Relaxed surfaces of VPd2Co3 (Pmmm)

Miller indices refer to the conventional cell with roughly a = 2.6 Å, b = 3.7 Å, c = 8.0 Å. A slab's termination, or an adsorbate's site, needn't be the most stable one. Unless it was free, the lattice is the bulk crystal's, which may come from another functional.

A (110) slab (15 Co, 10 Pd and 5 V atoms, net moment 19.7 μB), relaxed in r2SCAN:
30
Lattice="4.4702 0 0 0 7.9938 0 0 0 23.1997" pbc="T T F"
V 0.005 0 7.196
Pd 2.236 1.42 7.233
Pd 2.236 6.574 7.233
Co 4.37 2.859 7.452
Co 2.117 3.997 7.523
Co 4.37 5.135 7.452
V 2.811 0 9.322
Co 2.816 2.814 9.445
Co 2.816 5.18 9.445
Pd 0.58 1.382 9.453
Co 0.539 3.997 9.534
Pd 0.58 6.612 9.453
V 1.15 0 11.6
Pd 3.385 1.379 11.6
Co 1.15 2.811 11.6
Co 3.385 3.997 11.6
Co 1.15 5.183 11.6
Pd 3.385 6.615 11.6
Pd 1.72 1.382 13.747
Co 1.761 3.997 13.666
Pd 1.72 6.612 13.747
Co 3.954 2.814 13.754
Co 3.954 5.18 13.754
V 3.959 0 13.877
Co 2.4 2.859 15.748
Co 0.182 3.997 15.677
Co 2.4 5.135 15.748
V 2.295 0 16.004
Pd 0.064 1.42 15.967
Pd 0.064 6.574 15.967
